Relaxed crystal structures

SrSbSe3 (P212121), relaxed in r2SCAN+rVV10:
{"group": "P2_12_12_1", "cell": {"a": 4.241, "b": 15.52, "c": 33.382}, "sites": [["Sr", "4a", 0.2013, 0.0393, 0.0785], ["Sr", "4a", 0.2349, 0.1128, 0.9537], ["Sr", "4a", 0.2386, 0.9759, 0.2087], ["Sr", "4a", 0.2534, 0.8229, 0.3262], ["Sb", "4a", 0.2328, 0.3095, 0.388], ["Sb", "4a", 0.2308, 0.3725, 0.5115], ["Sb", "4a", 0.2413, 0.218, 0.274], ["Sb", "4a", 0.247, 0.4381, 0.6354], ["Se", "4a", 0.1138, 0.3005, 0.9066], ["Se", "4a", 0.1741, 0.6483, 0.2745], ["Se", "4a", 0.192, 0.7696, 0.1693], ["Se", "4a", 0.1915, 0.8383, 0.0537], ["Se", "4a", 0.2377, 0.7695, 0.5367], ["Se", "4a", 0.2207, 0.4691, 0.9897], ["Se", "4a", 0.213, 0.8982, 0.9341], ["Se", "4a", 0.2205, 0.5332, 0.8619], ["Se", "4a", 0.235, 0.4029, 0.1144], ["Se", "4a", 0.2305, 0.9648, 0.814], ["Se", "4a", 0.2478, 0.8263, 0.6502], ["Se", "4a", 0.2524, 0.3731, 0.2397]]}
